Relaxed point defects in BaNb2O4 (Pbcm)

Each is one defect in a periodic cell, named by the atoms that it adds and removes. Nearby atoms may have rearranged, and its site needn't be the most stable one. Unless it was free, the lattice is the bulk crystal's, which may come from another functional.

O in place of one Nb atom (Ba16Nb31O65, charge -2, atomic moments summing to 0.8 μB), loosely relaxed in r2SCAN:
112
Lattice="0 0 -11.8137 10.2406 0 -5.9068 0 -13.2476 0" pbc="T T T"
O 10.172 -2.001 -17.675
O 7.739 -11.256 -16.25
Nb 9.393 -9.96 -16.299
O 7.66 -8.701 -16.223
O 7.624 -2.021 -16.201
Ba 9.07 -6.577 -16.089
O 5.235 -11.26 -14.79
Nb 6.927 -9.978 -14.779
O 10.194 -1.977 -14.771
O 5.064 -4.624 -14.692
O 10.176 -4.612 -14.69
Nb 8.46 -3.29 -14.724
Nb 4.343 -9.858 -13.42
O 7.75 -11.242 -13.285
Nb 9.478 -9.932 -13.322
O 7.799 -8.634 -13.31
Ba 6.154 -6.695 -13.264
O 7.63 -4.588 -13.255
Ba 4.098 -0.037 -13.264
Ba 9.245 -0.046 -13.317
O 2.502 -4.61 -13.246
Nb 5.91 -3.283 -13.246
O 7.581 -1.979 -13.237
O 5.158 -11.238 -11.859
Nb 6.898 -9.947 -11.83
O 5.164 -8.642 -11.803
O 5.063 -4.646 -11.804
O 10.182 -4.631 -11.808
Nb 3.333 -3.328 -11.773
Nb 8.462 -3.31 -11.77
O 5.057 -2.008 -11.734
O 10.179 -1.98 -11.738
Ba 1.116 -13.093 -10.502
Ba 6.187 -13.193 -10.355
O 7.805 -11.26 -10.355
O 7.741 -8.66 -10.38
Nb 4.318 -9.989 -10.313
Nb 9.477 -9.952 -10.34
O 2.682 -8.725 -10.28
Ba 4.059 -6.618 -10.314
Ba 9.234 -6.579 -10.265
O 2.451 -4.643 -10.291
O 7.583 -4.636 -10.296
Nb 5.909 -3.353 -10.294
Nb 0.784 -3.331 -10.3
O 2.508 -2.041 -10.295
O 7.629 -2.041 -10.285
O 2.812 -11.343 -10.155
O 0.097 -11.267 -8.891
Nb 1.846 -9.964 -8.901
Nb 6.925 -9.934 -8.89
O 0.094 -8.65 -8.923
O 5.21 -8.618 -8.905
O 5.062 -2.001 -8.859
O 5.234 -11.254 -8.842
O 5.052 -4.651 -8.791
O 10.182 -4.645 -8.785
Nb 3.337 -3.32 -8.822
Nb 8.464 -3.325 -8.813
O 10.184 -2.012 -8.839
O 2.621 -11.212 -7.391
O 7.708 -11.203 -7.426
Nb 4.353 -9.915 -7.403
O 2.666 -8.638 -7.413
O 7.749 -8.64 -7.427
Ba 1.063 -6.688 -7.386
Ba 4.033 -0.038 -7.443
Ba 9.152 -0.014 -7.415
Nb 9.481 -9.859 -7.317
Ba 6.169 -6.675 -7.327
O 2.503 -4.592 -7.339
O 7.622 -4.591 -7.332
Nb 0.788 -3.276 -7.342
Nb 5.9 -3.293 -7.342
O 2.461 -1.999 -7.34
O 7.572 -2.001 -7.343
O 5.189 -11.298 -5.986
O 9.975 -11.358 -5.867
O 0.074 -11.275 -5.943
Nb 1.783 -9.951 -5.942
Nb 6.88 -9.948 -5.943
O 0.066 -8.625 -5.913
O 5.177 -8.606 -5.903
O 5.046 -4.638 -5.877
O 10.156 -4.639 -5.859
Nb 3.336 -3.314 -5.864
Nb 8.457 -3.308 -5.864
O 5.041 -1.983 -5.854
O 9.817 -8.425 -5.758
Ba 6.159 -13.207 -4.454
O 2.682 -11.246 -4.512
Nb 4.362 -9.982 -4.499
O 2.631 -8.683 -4.55
Ba 1.083 -13.17 -4.364
O 2.458 -4.621 -4.393
O 7.556 -4.597 -4.383
Nb 0.786 -3.342 -4.383
Nb 5.895 -3.326 -4.39
O 2.507 -2.037 -4.38
Ba 3.994 -6.623 -4.261
O 5.329 -8.666 -3.076
O 0.04 -8.541 -3.06
Nb 1.872 -9.856 -2.953
O 0.084 -11.229 -2.933
Nb 3.332 -3.317 -2.902
O 5.055 -1.987 -2.94
O 3.133 -8.251 -1.947
O 2.862 -11.239 -1.778
Nb 0.785 -3.324 -1.428
O 2.453 -2.006 -1.425
O 1.176 -9.594 -1.15
Ba 1.188 -6.952 -1.156

O in place of one Nb atom (Ba16Nb31O65, charge -4, atomic moments summing to 0.8 μB), loosely relaxed in r2SCAN:
112
Lattice="0 0 -11.8137 10.2406 0 -5.9068 0 -13.2476 0" pbc="T T T"
Nb 9.422 -9.979 -16.272
Ba 9.144 -6.62 -16.308
O 7.753 -11.28 -16.235
O 7.674 -8.692 -16.184
O 10.164 -4.65 -14.758
Nb 8.458 -3.302 -14.777
O 10.19 -1.998 -14.809
O 5.189 -11.36 -14.738
Nb 6.881 -10.025 -14.735
O 5.18 -8.772 -14.74
O 5.079 -4.536 -14.739
Ba 9.278 -0.058 -13.354
O 7.741 -11.305 -13.27
Nb 4.248 -10.058 -13.271
Nb 9.446 -9.962 -13.293
O 7.749 -8.726 -13.273
O 7.617 -4.547 -13.299
Nb 5.912 -3.242 -13.288
O 7.6 -1.968 -13.287
Ba 4.147 -0.078 -13.278
O 3.805 -6.658 -13.233
Ba 6.206 -6.702 -13.229
O 5.165 -11.363 -11.796
Nb 6.878 -10.024 -11.797
O 5.169 -8.776 -11.777
O 10.163 -4.669 -11.828
O 5.076 -4.542 -11.834
Nb 3.328 -3.271 -11.815
Nb 8.458 -3.317 -11.811
O 10.178 -2.003 -11.787
O 5.076 -1.97 -11.745
Ba 1.135 -13.061 -10.597
Ba 4.007 -6.669 -10.619
O 7.706 -8.678 -10.351
O 2.448 -4.62 -10.366
Ba 6.173 -13.211 -10.275
O 7.779 -11.294 -10.295
Nb 4.295 -10.041 -10.286
Nb 9.434 -9.987 -10.311
O 7.58 -4.653 -10.349
Nb 0.777 -3.326 -10.348
Nb 5.905 -3.342 -10.329
O 2.497 -2.021 -10.313
O 7.633 -2.048 -10.319
O 2.646 -8.752 -10.214
Ba 9.215 -6.626 -10.182
O 2.8 -11.416 -10.055
O 0.07 -11.3 -8.872
Nb 1.81 -9.982 -8.858
O 0.048 -8.646 -8.9
O 5.156 -8.639 -8.881
O 5.031 -4.662 -8.862
Nb 3.325 -3.341 -8.869
Nb 8.445 -3.343 -8.851
O 5.041 -2.014 -8.873
O 10.136 -1.991 -8.891
O 5.209 -11.28 -8.764
O 10.226 -11.304 -8.798
Nb 6.874 -9.935 -8.846
O 10.188 -4.63 -8.814
O 7.668 -11.202 -7.368
O 7.705 -8.601 -7.372
Ba 1.038 -6.72 -7.4
O 2.491 -4.622 -7.385
O 7.596 -4.639 -7.379
Nb 0.774 -3.316 -7.389
Nb 5.882 -3.323 -7.383
O 2.443 -2.036 -7.383
O 7.543 -2.025 -7.389
Ba 3.969 -0.04 -7.44
Ba 9.099 -0.027 -7.386
O 2.58 -11.225 -7.321
Nb 4.312 -9.925 -7.342
Nb 9.397 -9.903 -7.332
O 2.634 -8.648 -7.339
Ba 5.971 -6.697 -7.341
O 0.04 -11.305 -5.922
O 5.153 -11.303 -5.935
O 10.065 -11.303 -5.943
Nb 1.744 -9.965 -5.88
Nb 6.848 -9.941 -5.879
O 0.03 -8.629 -5.861
O 10.078 -8.585 -5.874
O 5.026 -4.65 -5.891
O 10.174 -4.618 -5.933
Nb 3.326 -3.338 -5.904
Nb 8.441 -3.331 -5.915
O 5.031 -1.996 -5.906
O 10.132 -1.983 -5.888
O 5.131 -8.63 -5.81
Ba 6.16 -13.21 -4.49
O 2.64 -11.328 -4.482
O 2.494 -2.025 -4.456
Ba 1.022 -13.21 -4.364
Nb 4.311 -10.036 -4.408
O 2.58 -8.753 -4.378
O 2.455 -4.613 -4.407
O 7.564 -4.625 -4.421
Nb 0.775 -3.346 -4.425
Nb 5.898 -3.323 -4.437
O 7.629 -2.028 -4.448
Ba 3.966 -6.647 -4.005
O 5.07 -1.956 -3.007
Nb 1.778 -10.091 -2.904
O 0.076 -8.664 -2.925
Nb 3.328 -3.262 -2.949
O 2.611 -11.462 -1.646
O 2.572 -8.961 -1.497
O 2.44 -4.452 -1.482
Nb 0.76 -3.252 -1.475
O 2.42 -1.929 -1.473
Ba 1.355 -6.823 -1.301
